Relaxed structures: amorphous SiO2/HfO2 with an oxide layer of 50% Nb and 50% Pm

Each slab has the added oxide between SiO2 below and HfO2 above. Learned potentials melted, quenched and relaxed it. DFT then relaxed only its middle, for up to 12 steps.

A slab (Hf24Nb4O112Pm4Si24), relaxed in r2SCAN:
168
Lattice="10.5 0 0 0 10.5 0 0 0 30" pbc="T T F"
O 3.003 5.303 5.408
O 2.218 7.992 5.441
O 0.328 6.162 5.641
O 0.389 10.054 5.678
Si 1.937 6.441 5.946
O 3.007 0.001 5.97
O 3.948 2.685 5.961
O 8.006 0.011 6.099
O 5.602 4.932 6.188
O 9.13 8.247 6.167
Si 1.809 9.397 6.203
Si 4.059 4.326 6.253
O 8.254 5.712 6.405
Si 9.542 6.713 6.519
Si 9.46 9.825 6.462
Si 3.913 1.186 6.68
O 5.473 0.71 6.836
Si 6.841 5.403 7.185
Si 6.946 0.243 7.342
O 2.064 6.485 7.571
O 3.537 4.511 7.734
O 1.465 8.93 7.766
O 6.519 6.773 8.008
O 10.076 6.903 8.045
O 9.767 10.467 7.952
O 3.166 1.264 8.126
O 7.048 4.171 8.24
O 6.835 9.361 8.212
O 7.665 1.368 8.293
Si 1.074 7.456 8.406
Si 9.141 1.09 8.968
Si 6.793 7.977 9.067
O 10.055 2.446 9.204
Si 2.737 4.422 9.219
O 1.104 4.546 9.284
Si 3.755 1.662 9.559
O 5.269 2.224 9.656
Si 7.505 4.223 9.8
O 9.027 4.744 9.881
O 1.292 7.642 9.945
O 2.894 2.949 9.991
O 8.094 7.695 9.974
O 5.5 8.368 10.047
Si 10.363 3.785 10.068
O 3.345 5.553 10.222
O 9.273 0.367 10.421
O 3.814 0.291 10.487
O 6.465 5.181 10.573
O 7.52 2.778 10.666
O 6.434 0.216 10.802
Si 6.227 1.819 10.902
Si 5.15 9.687 10.946
Si 0.95 7.779 11.496
O 10.458 3.39 11.597
Si 8.497 7.586 11.552
O 10.025 7.02 11.749
Si 3.284 5.875 11.831
O 0.66 9.4 11.817
Si 9.678 10.166 11.788
Si 6.352 5.581 12.167
O 2.282 7.161 12.176
O 8.563 9.079 12.159
O 5.551 2.053 12.377
O 4.803 6.053 12.385
O 7.344 6.863 12.375
O 4.665 9.399 12.404
O 2.606 4.631 12.592
Pm 3.223 0.557 12.99
O 9.567 0.743 13.021
O 6.987 4.428 13.057
Pm 8.943 3.318 13.283
O 1.84 2.268 13.972
O 0.043 4.716 13.994
Si 5.636 2.228 14.05
Nb 1.712 4.07 14.186
O 4.614 3.455 14.344
O 2.711 9.501 14.445
Si 9.379 0.371 14.624
O 4.891 0.87 14.577
O 7.103 2.218 14.706
O 8.118 9.892 15.014
O 10.498 9.812 15.142
O 9.432 1.82 15.298
O 2.809 5.438 15.285
O 5.896 5.975 15.82
O 9.266 6.861 15.752
Hf 4.554 4.566 15.934
Nb 1.99 9.596 16.066
Pm 5.939 9.905 16.095
O 1.074 3.981 16.284
O 1.094 7.908 16.326
Nb 9.26 8.623 16.318
O 8.409 4.275 16.495
O 1.618 0.857 16.569
Hf 7.607 6.043 16.715
Hf 8.034 2.382 16.757
Hf 1.383 6.005 16.831
O 5.813 3.142 16.863
O 7.437 8.172 16.954
O 3.522 9.434 17.169
O 7.594 0.438 17.398
O 3.43 3.557 17.372
Hf 1.461 2.563 17.572
O 9.945 9.155 17.926
O 5.256 0.58 17.967
O 9.89 2.072 17.974
O 10.332 6.038 18.145
O 2.861 6.265 18.076
Nb 4.751 2.514 18.403
O 6.904 5.728 18.634
O 3.034 1.565 18.747
O 7.012 2.515 18.93
Hf 3.706 10.171 19.161
Hf 6.981 0.402 19.343
O 0.928 3.624 19.388
O 4.919 8.432 19.4
O 2.256 8.806 19.657
O 7.734 9.052 19.725
Hf 3.277 7.061 19.841
O 4.968 3.629 19.852
Hf 10.301 5.254 19.889
Hf 6.684 7.429 19.936
Hf 10.117 2.121 19.973
Hf 6.893 4.23 20.085
Pm 10.431 9.168 20.109
O 8.865 3.765 20.257
O 5.148 0.613 20.381
O 1.009 0.707 20.377
O 8.644 0.819 20.474
O 1.46 6.25 20.511
O 5.092 6.165 20.526
O 8.442 6.261 20.52
O 3.251 2.299 22.129
O 6.748 2.299 22.126
O 10.249 2.301 22.126
O 3.251 7.546 22.113
O 6.755 7.55 22.112
O 10.258 7.547 22.11
O 3.254 5.017 22.312
O 6.753 5.02 22.305
O 10.253 5.019 22.31
O 3.253 10.271 22.317
O 6.751 10.273 22.32
O 10.254 10.273 22.314
Hf 1.503 0.888 22.608
Hf 5.002 0.888 22.613
Hf 8.503 0.888 22.61
Hf 1.504 6.134 22.593
Hf 5.003 6.136 22.591
Hf 8.503 6.137 22.591
Hf 3.253 3.552 23.711
Hf 6.752 3.555 23.706
Hf 10.251 3.553 23.708
Hf 3.252 8.795 23.701
Hf 6.753 8.797 23.702
Hf 10.255 8.796 23.698
O 1.498 2.254 24.083
O 5.004 2.257 24.086
O 8.501 2.259 24.082
O 1.503 4.697 24.126
O 5.004 4.701 24.127
O 8.5 4.703 24.125
O 1.503 7.498 24.069
O 5.006 7.503 24.064
O 8.505 7.504 24.064
O 1.503 9.94 24.13
O 4.999 9.944 24.135
O 8.506 9.945 24.131

A slab (Hf24Nb4O112Pm4Si24), relaxed in r2SCAN:
168
Lattice="10.5 0 0 0 10.5 0 0 0 29" pbc="T T F"
O 7.656 1.917 5.131
O 2.867 2.865 5.095
O 5.545 3.432 5.062
O 0.218 3.483 5.057
O 0.972 0.906 5.194
O 0.403 8.743 5.251
O 8.999 10.304 5.25
O 10.279 6.094 5.368
O 8.203 4.44 5.466
Si 1.363 2.436 5.584
Si 7.058 3.302 5.679
Si 9.795 4.607 5.818
O 2.228 7.192 5.78
Si 0.024 10.211 5.772
Si 4.264 2.882 5.941
Si 7.805 0.562 5.995
Si 0.621 7.326 5.991
O 6.435 10.212 5.991
O 4.045 9.175 6.241
O 4.459 1.349 6.47
Si 3.308 7.849 6.789
Si 5.028 10.358 6.774
O 4.31 6.599 7.079
O 1.403 2.57 7.206
O 6.815 3.069 7.249
O 4.238 3.925 7.199
O 10.083 4.404 7.429
O 0.079 10.281 7.409
O 8.265 0.832 7.54
O 2.075 5.135 7.611
O 0.199 7.421 7.575
Si 3.682 5.298 7.832
Si 1.043 3.939 8.005
O 2.537 8.238 8.178
O 5.268 10.115 8.353
Si 9.358 0.05 8.462
Si 1.053 7.968 8.849
Si 7.148 2.694 8.855
O 8.332 9.471 9.112
O 8.558 3.376 9.279
O 4.016 5.384 9.421
O 9.963 1.206 9.474
O 0.73 3.568 9.546
O 0.325 9.24 9.626
O 7.189 1.235 9.697
O 4.803 7.831 9.669
O 5.974 3.345 9.791
Si 4.922 9.427 9.779
Si 9.875 2.748 9.992
O 1.027 6.846 10.049
O 3.52 9.987 10.337
Si 7.62 10.293 10.344
Si 4.801 6.407 10.427
O 6.379 6.013 10.616
O 6.225 9.605 10.793
O 8.974 6.75 10.872
Si 10.454 9.745 11.195
O 4.846 1.476 11.333
Si 5.817 2.742 11.307
Si 0.024 6.911 11.358
O 8.877 10.238 11.411
O 1.085 0.297 11.588
Nb 2.964 0.902 11.567
O 2.415 2.661 11.645
O 9.773 2.942 11.597
Si 7.61 6.277 11.641
O 4.008 6.474 11.854
O 7.271 2.502 12.027
O 0.152 8.38 12.052
O 5.065 3.85 12.286
O 8.115 4.934 12.411
O 0.472 5.852 12.495
Si 8.53 3.369 12.579
Pm 2.484 4.633 12.627
O 7.122 7.246 12.819
O 3.304 0.242 13.259
Pm 5.169 7.711 13.584
Si 5.091 3.631 13.931
O 9.029 3.388 14.126
O 3.585 3.034 14.235
O 5.021 5.215 14.417
O 6.253 2.721 14.467
O 1.361 4.489 14.741
Pm 9.866 5.76 14.655
O 6.186 9.463 14.658
Hf 2.812 1.258 14.915
O 9.813 8.113 15.005
O 1.02 0.256 15.083
O 1.946 7.899 15.45
O 7.614 5.513 15.76
O 4.111 0.203 15.857
O 4.805 7.322 15.856
Nb 0.522 9.128 15.852
Pm 7.807 2.983 16.03
O 7.689 0.745 16.163
Nb 5.836 5.578 16.262
Nb 6.192 10.238 16.265
Hf 1.731 4.133 16.634
O 5.707 3.863 16.707
O 2.689 2.197 16.838
O 0.383 5.614 16.975
Hf 3.156 7.715 16.985
O 3.289 5.552 17.148
O 0.181 2.879 17.381
O 2.063 9.519 17.438
O 7.003 9.045 17.615
O 10.105 9.148 17.632
O 5.48 1.295 17.651
O 4.445 9.165 17.77
Hf 3.511 0.593 17.914
O 5.664 5.987 18.238
O 8.717 5.863 18.509
O 1.945 7.222 18.792
O 1.891 4.28 18.97
Hf 0.125 5.814 18.972
Hf 8.55 9.154 19.031
O 7.249 3.544 19.129
O 1.904 0.762 19.244
Hf 0.771 2.55 19.205
Hf 3.67 5.527 19.161
Hf 1.01 9.308 19.239
Hf 5.669 8.976 19.348
Hf 6.238 1.896 19.402
Hf 7.137 5.564 19.52
O 7.223 0.153 19.585
O 9.914 0.103 19.756
O 4.576 0.371 19.801
O 4.556 3.915 19.828
O 7.264 7.724 19.783
O 10.021 7.727 19.783
O 9.986 3.963 19.87
O 4.416 7.396 19.868
O 0.629 2.17 21.442
O 5.878 2.17 21.44
O 0.631 5.671 21.443
O 5.881 5.672 21.442
O 0.63 9.17 21.441
O 5.88 9.17 21.442
O 3.351 2.168 21.636
O 8.602 2.168 21.635
O 3.351 5.666 21.637
O 8.602 5.667 21.637
O 3.352 9.166 21.637
O 8.601 9.167 21.637
Hf 4.465 0.417 21.924
Hf 9.715 0.417 21.924
Hf 4.465 3.917 21.925
Hf 9.717 3.917 21.925
Hf 4.466 7.417 21.926
Hf 9.716 7.418 21.925
Hf 1.88 2.166 23.025
Hf 7.129 2.166 23.025
Hf 1.88 5.665 23.028
Hf 7.13 5.665 23.027
Hf 1.88 9.164 23.027
Hf 7.13 9.165 23.026
O 0.584 0.419 23.399
O 3.025 0.415 23.448
O 5.833 0.421 23.398
O 8.275 0.415 23.448
O 0.583 3.919 23.399
O 5.834 3.92 23.397
O 8.276 3.916 23.45
O 0.583 7.421 23.401
O 3.025 7.413 23.45
O 5.833 7.42 23.401
O 8.274 7.415 23.449
O 3.026 3.916 23.451

A slab (Hf24Nb4O112Pm4Si24), relaxed in r2SCAN:
168
Lattice="10.5 0 0 0 10.5 0 0 0 30" pbc="T T F"
O 1.528 5.65 5.455
O 10.086 7.745 5.554
O 7.409 8.107 5.642
O 4.692 8.739 5.595
O 2.846 0.21 5.703
O 0.362 1.265 5.73
O 2.357 2.89 5.656
O 3.949 4.829 6.079
Si 0.961 7.053 6.136
O 2.122 8.178 6.074
O 8.904 10.155 6.123
Si 1.901 1.433 6.218
Si 2.369 4.428 6.209
Si 8.849 8.543 6.275
Si 3.306 9.261 6.302
O 8.444 2.309 6.355
O 6.804 4.389 6.368
Si 5.981 8.136 6.406
Si 9.491 1.085 6.575
Si 5.364 5.053 6.849
O 5.612 6.641 6.889
Si 8.04 3.655 7.178
O 9.398 4.539 7.43
O 1.598 4.3 7.665
O 0.579 6.617 7.653
O 6.166 9.104 7.713
O 8.875 8.168 7.849
O 1.927 1.31 7.85
O 3.611 9.394 7.901
O 9.86 1.13 8.162
Si 0.256 5.11 8.168
O 5.057 4.369 8.28
O 7.438 3.297 8.656
Si 4.966 9.235 8.792
Si 0.757 1.27 8.967
Si 6.075 3.82 9.388
Si 8.774 8.272 9.458
O 4.709 7.845 9.662
O 0.256 5.398 9.752
O 0.933 10.409 9.839
O 8.189 9.724 9.89
O 5.166 10.404 9.863
O 0.849 2.503 10.031
O 7.836 7.127 10.109
O 10.238 8.027 10.205
O 5.417 2.659 10.26
O 6.317 5.08 10.348
O 2.239 7.146 10.403
Si 0.692 6.734 10.616
Si 3.688 7.627 10.927
Si 7.413 5.935 11.112
Si 7.785 10.319 11.37
O 7.334 1.378 11.463
O 8.628 4.95 11.486
Si 5.001 10.083 11.468
Si 1.323 2.648 11.626
Si 5.892 2.15 11.721
O 3.763 9.086 11.675
Nb 0.46 10.031 11.679
O 6.473 9.488 11.91
O 2.761 3.226 11.975
O 4.231 6.566 12.028
O 0.34 6.251 12.114
O 4.816 0.996 12.213
O 9.115 10.085 12.231
O 1.161 1.161 12.304
O 0.182 3.56 12.383
Si 9.911 4.979 12.482
O 1.271 8.756 12.49
O 6.815 6.412 12.551
O 5.911 3.262 12.846
Si 5.33 6.626 13.22
O 9.365 5.005 14.005
O 5.407 8.04 13.997
Pm 3.554 3.419 14.071
O 5.093 5.455 14.326
Pm 7.212 4.023 14.584
O 1.532 5.133 14.731
O 1.499 2.54 14.782
O 8.375 9.444 14.794
O 8.997 2.673 15.053
Nb 0.136 3.801 15.193
Nb 6.709 8.923 15.156
O 3.389 0.852 15.376
O 5.412 2.578 15.422
O 6.332 0.058 16.042
Pm 8.747 0.754 16.261
O 0.297 10.378 16.307
Hf 1.655 6.291 16.444
O 6.868 7.657 16.404
Hf 1.738 1.282 16.466
Nb 4.816 1.257 16.579
O 10.378 5.068 16.637
O 3.229 7.67 16.576
Pm 5.234 6.029 16.712
O 6.897 4.39 16.785
O 3.266 4.879 16.798
O 0.359 2.735 16.96
O 0.45 7.768 16.982
O 3.303 2.32 17.468
O 4.168 10.004 17.672
Si 3.59 8.526 17.94
O 5.869 1.895 18.169
Hf 0.309 9.302 18.19
O 1.595 0.407 18.39
O 8.998 10.34 18.397
Hf 10.351 4.136 18.48
O 1.582 5.556 18.478
O 4.712 7.531 18.587
O 8.896 2.668 18.735
Hf 3.202 4.058 18.72
O 8.644 5.278 18.686
Hf 7.087 3.851 18.786
O 5.208 4.859 18.789
O 2.276 8.366 18.969
O 1.392 3.156 19.43
O 10.291 7.899 19.767
Hf 8.609 1.049 20.022
O 7.006 7.667 19.99
Hf 5.328 1.249 20.084
Hf 1.988 1.328 20.119
O 3.784 2.608 20.068
Hf 5.417 6.467 20.133
Hf 1.528 6.743 20.111
Hf 8.663 6.689 20.12
O 6.938 2.511 20.344
O 0.004 5.376 20.547
O 3.361 5.639 20.464
O 3.573 0.112 20.598
O 0.036 0.432 20.568
O 7.006 5.202 20.582
O 6.963 10.497 20.562
O 1.744 1.288 22.213
O 5.244 1.287 22.215
O 8.747 1.29 22.215
O 1.746 6.537 22.213
O 5.245 6.537 22.21
O 8.745 6.539 22.212
O 1.749 4.011 22.409
O 5.247 4.01 22.41
O 8.747 4.012 22.408
O 1.751 9.262 22.411
O 5.247 9.261 22.411
O 8.747 9.262 22.409
Hf 3.498 5.125 22.697
Hf 6.997 5.126 22.696
Hf 10.498 5.126 22.695
Hf -0.001 10.375 22.698
Hf 3.5 10.376 22.7
Hf 6.997 10.376 22.7
Hf 1.748 2.539 23.798
Hf 5.248 2.54 23.799
Hf 8.748 2.54 23.798
Hf 1.749 7.789 23.797
Hf 5.247 7.788 23.797
Hf 8.746 7.79 23.797
O 3.495 1.248 24.17
O 6.997 1.247 24.17
O 10.498 1.244 24.17
O 3.498 3.688 24.227
O 6.998 3.688 24.224
O 10.498 3.685 24.221
O 3.499 6.497 24.167
O 6.996 6.496 24.167
O 10.496 6.494 24.167
O 3.498 8.938 24.229
O 6.997 8.937 24.225
O 10.498 8.934 24.221

A slab (Hf24Nb4O112Pm4Si24), relaxed in r2SCAN:
168
Lattice="10.5 0 0 0 10.5 0 0 0 30" pbc="T T F"
O 2.196 9.582 5.396
O 3.457 1.497 5.535
O 4.907 9.695 5.554
O 2.229 6.995 5.681
O 3.56 4.339 5.778
O 10.252 8.343 5.911
Si 3.481 10.419 5.966
Si 1.383 8.343 6.115
O 7.583 8.795 6.166
Si 2.72 5.62 6.445
Si 3.714 2.834 6.465
Si 6.082 9.27 6.631
O 10.402 2.577 6.676
O 9.355 0.16 6.751
O 1.267 4.969 6.766
Si 9.071 9.065 6.822
O 5.261 2.635 6.985
O 6.335 0.138 7.446
Si 0.986 3.529 7.44
Si 9.438 1.567 7.532
O 5.471 8.047 7.495
O 2.467 2.821 7.562
O 3.37 10.364 7.607
O 7.912 2.169 7.685
O 3.667 6.087 7.691
O 1.453 8.596 7.721
Si 6.341 1.71 7.801
O 9.073 8.654 8.411
Si 4.519 7.212 8.504
Si 2.511 9.425 8.624
O 0.241 3.894 8.813
O 10.253 1.353 8.926
O 9.43 6.233 9.151
O 3.45 8.221 9.215
O 5.836 1.783 9.323
O 5.501 6.527 9.576
Si 9.139 7.749 9.702
Si 9.938 4.787 9.873
O 1.776 9.901 9.975
O 8.956 3.535 10.319
Si 9.691 2.002 10.415
O 7.747 7.774 10.498
Si 5.285 2.494 10.653
O 6.009 3.964 10.749
Si 6.258 7.231 10.812
O 10.129 8.515 10.783
O 3.725 2.595 10.862
O 8.496 0.989 11.042
O 0.371 5.218 11.14
Si 1.209 8.896 11.123
O 5.383 8.474 11.281
O 0.419 2.121 11.398
O 1.873 7.43 11.356
O 6.008 1.693 11.896
O 6.462 6.185 12.015
Si 7.374 0.949 12.234
Si 6.332 4.601 12.176
Si 1.052 6.264 12.222
Pm 2.174 3.025 12.363
O 1.271 9.692 12.534
O 4.031 10.15 12.626
Si 5.336 9.185 12.746
O 6.906 9.933 12.725
O 7.671 4.111 12.943
O 2.171 5.425 13.037
O 5.084 4.229 13.184
O 10.478 6.99 13.162
Pm 9.214 8.753 13.45
Si 2.599 10.258 13.453
O 8.094 1.58 13.564
O 2.351 1.301 13.718
O 5.147 8.138 13.914
Si 8.046 3.101 14.147
Pm 3.417 6.793 14.559
O 7.731 7.577 14.623
O 2.7 9.198 14.684
Si 5.283 4.111 14.801
O 9.332 3.531 14.947
O 6.569 3.064 15.084
O 3.807 3.73 15.322
O 5.611 5.598 15.307
O 9.692 9.817 15.398
O 5.949 0.108 15.895
Nb 7.011 6.865 16.104
O 2.336 6.697 16.445
O 2.486 1.292 16.541
O 8.114 5.411 16.496
O 1.173 3.8 16.612
Nb 6.536 1.53 16.762
Pm 3.556 9.658 16.783
Nb 2.808 2.985 16.867
Hf 9.66 4.106 16.901
O 5.419 7.662 16.968
O 8.332 2.296 17.078
Nb 9.974 9.363 17.136
O 4.965 2.392 17.205
O 8.53 8.017 17.156
O 1.243 8.898 17.168
O 10.254 5.749 18.205
Hf 1.66 6.934 18.247
O 9.779 0.241 18.497
O 6.661 0.739 18.592
O 3.434 5.858 18.665
O 6.781 5.973 18.743
O 3.592 0.469 18.789
O 3.206 3.214 18.795
O 9.969 3.269 18.785
O 3.285 8.373 18.804
O 6.701 3.16 19.126
Hf 5.049 7.145 19.053
Hf 8.453 7.21 19.137
O 10.283 8.213 19.062
O 6.786 8.467 19.109
Hf 8.441 2.03 19.229
Hf 4.883 2.019 19.341
O 1.46 5.919 20.21
Hf 10.379 4.606 20.319
Hf 3.162 4.68 20.35
Hf 3.41 9.757 20.349
Hf 6.775 4.704 20.417
Hf 10.098 9.738 20.379
Hf 6.735 9.922 20.439
O 8.62 5.764 20.523
O 8.448 0.563 20.631
O 5.03 5.798 20.611
O 5.101 0.589 20.771
O 4.969 8.514 20.817
O 1.505 9.279 20.805
O 4.853 3.321 20.886
O 8.534 3.281 20.895
O 1.486 3.444 20.919
O 8.526 8.521 20.87
O 3.244 4.529 22.541
O 6.746 4.531 22.54
O 10.245 4.53 22.54
O 3.241 9.777 22.521
O 6.744 9.778 22.523
O 10.245 9.778 22.522
O 3.249 2.005 22.73
O 6.748 2.007 22.732
O 10.246 2.007 22.73
O 3.246 7.253 22.724
O 6.746 7.252 22.723
O 10.245 7.252 22.723
Hf 1.498 3.121 23.026
Hf 4.997 3.121 23.027
Hf 8.497 3.123 23.026
Hf 1.496 8.37 23.006
Hf 4.996 8.369 23.006
Hf 8.496 8.368 23.006
Hf 3.247 0.531 24.109
Hf 6.748 0.532 24.11
Hf 10.247 0.532 24.109
Hf 3.245 5.789 24.12
Hf 6.745 5.789 24.12
Hf 10.246 5.788 24.119
O 1.497 1.682 24.546
O 4.999 1.681 24.548
O 8.497 1.681 24.548
O 1.494 4.497 24.495
O 4.996 4.497 24.494
O 8.494 4.497 24.495
O 1.495 6.938 24.539
O 4.996 6.939 24.541
O 8.495 6.938 24.541
O 1.497 9.744 24.474
O 4.995 9.743 24.473
O 8.499 9.742 24.474

A slab (Hf24Nb4O112Pm4Si24), relaxed in r2SCAN:
168
Lattice="10.5 0 0 0 10.5 0 0 0 30" pbc="T T F"
O 2.8 1.732 5.393
O 3.78 4.45 5.486
O 2.109 9.531 5.626
O 5.702 6.305 5.741
O 2.849 6.98 5.818
Si 4.111 5.93 6.137
Si 3.501 2.99 6.176
O 8.087 7.658 6.212
Si 2.239 0.499 6.324
O 0.204 7.961 6.524
Si 1.842 8.138 6.467
O 8.111 5.045 6.614
Si 7.133 6.383 6.614
O 4.866 2.257 6.666
O 9.102 10.183 6.729
O 0.777 1.049 6.751
O 8.94 2.442 7.039
Si 9.228 8.556 6.981
Si 9.775 1.052 7.338
O 2.535 3.349 7.44
O 3.264 0.193 7.605
Si 8.142 3.76 7.639
O 4.159 5.885 7.761
O 6.579 3.515 7.917
O 2.259 8.384 8.036
Si 5.511 2.351 8.14
O 6.653 6.576 8.156
O 4.837 8.443 8.17
Si 3.508 9.333 8.499
Si 5.133 6.892 8.604
O 8.918 8.432 8.572
O 6.283 1.079 8.786
O 9.939 0.973 8.958
Si 2.794 3.078 9.009
O 4.367 2.756 9.209
O 8.663 4.085 9.15
O 1.865 1.831 9.517
O 2.399 4.427 9.883
Si 0.674 0.848 10.019
O 3.684 9.735 10.041
Si 8.494 8.626 10.089
O 1.063 9.748 10.145
O 4.954 6.701 10.189
Si 6.936 0.882 10.258
O 8.037 10.174 10.361
Si 7.915 3.896 10.586
O 7.263 7.737 10.621
O 7.436 2.34 10.719
O 6.723 4.975 10.733
O 1.637 6.959 10.676
O 9.735 8.174 11.026
Si 0.857 8.369 11.036
Si 2.035 5.404 11.144
Si 6.273 6.475 11.149
O 5.799 0.318 11.251
O 0.061 1.358 11.412
Si 4.198 10.361 11.45
O 8.883 4.205 11.79
O 3.341 1.058 12.037
O 0.817 4.796 11.987
O 3.258 5.356 12.252
O 1.252 8.714 12.549
O 4.441 9.298 12.648
O 6.172 6.856 12.675
Si 10.035 4.393 12.884
Si 10.122 1.395 12.952
Pm 6.619 9.033 12.982
O 8.625 0.795 13.187
O 10.257 2.899 13.542
Si 3.487 4.773 13.743
O 0.65 0.481 13.826
O 9.699 5.486 13.988
Si 1.052 9.418 13.981
O 5.08 4.798 14.12
O 2.975 3.273 14.187
O 6.029 0.43 14.336
Pm 3.726 0.837 14.25
O 7.345 3.329 14.274
O 2.487 9.502 14.717
Hf 7.577 1.468 14.799
O 2.724 5.564 14.971
O 0.183 8.484 14.96
O 7.296 8.41 15.208
Nb 6.216 4.208 15.517
Pm 9.178 6.885 15.552
O 9.194 0.874 15.931
Pm 2.45 7.639 15.981
Hf 2.657 3.753 16.241
O 7.321 5.46 16.21
O 3.63 2.05 16.341
O 6.37 2.373 16.4
O 4.549 10.032 16.598
O 0.947 2.658 16.694
O 0.723 6.08 16.658
O 4.603 7.299 16.659
Hf 6.101 8.717 16.735
O 4.584 4.481 16.824
Nb 10.379 1.231 17.25
Hf 5.053 1.224 17.508
O 1.571 0.154 17.693
O 6.809 10.36 17.716
Hf 5 6.043 18.162
O 6.636 7.338 18.189
O 2.147 7.576 18.248
O 2.349 4.635 18.338
O 9.609 7.338 18.254
O 9.251 2.236 18.389
Nb 0.82 6.062 18.5
O 9.656 10.205 18.54
O 9.787 4.828 18.744
O 6.484 4.799 18.793
O 3.481 1.87 19.067
Hf 8.105 6.117 19.076
Hf 7.948 0.683 19.202
O 6.087 1.769 19.215
Nb 2.157 0.456 19.391
O 4.136 6.722 19.82
O 3.59 9.757 19.788
O 1.104 2.032 19.999
Hf 9.723 8.611 20.05
Hf 2.716 3.526 20.063
Hf 9.813 3.319 20.167
Hf 6.463 3.404 20.244
Hf 2.72 7.96 20.222
O 0.824 7.15 20.25
O 8.347 7.28 20.532
O 8.167 2.157 20.605
O 4.55 4.146 20.593
O 1.091 9.775 20.572
O 8.195 9.902 20.65
O 1.051 4.534 20.651
O 8.155 4.625 20.653
O 2.828 3.374 22.292
O 6.328 3.373 22.294
O 9.828 3.375 22.295
O 2.829 8.622 22.293
O 6.328 8.623 22.293
O 9.827 8.624 22.292
O 2.829 0.65 22.488
O 6.329 0.651 22.49
O 9.828 0.651 22.489
O 2.829 5.901 22.49
O 6.33 5.9 22.49
O 9.83 5.902 22.486
Hf 1.078 4.788 22.777
Hf 4.578 4.788 22.777
Hf 8.079 4.787 22.777
Hf 1.077 10.038 22.774
Hf 4.579 10.037 22.777
Hf 8.077 10.039 22.777
Hf 2.829 2.124 23.876
Hf 6.328 2.125 23.878
Hf 9.829 2.124 23.878
Hf 2.829 7.374 23.877
Hf 6.33 7.373 23.877
Hf 9.829 7.373 23.875
O 1.081 3.418 24.25
O 1.077 8.668 24.248
O 8.077 8.668 24.25
O 1.078 0.977 24.3
O 4.578 0.978 24.301
O 8.079 0.979 24.302
O 4.574 3.418 24.25
O 8.075 3.42 24.252
O 1.077 6.228 24.302
O 4.579 6.228 24.302
O 8.081 6.227 24.302
O 4.578 8.668 24.25
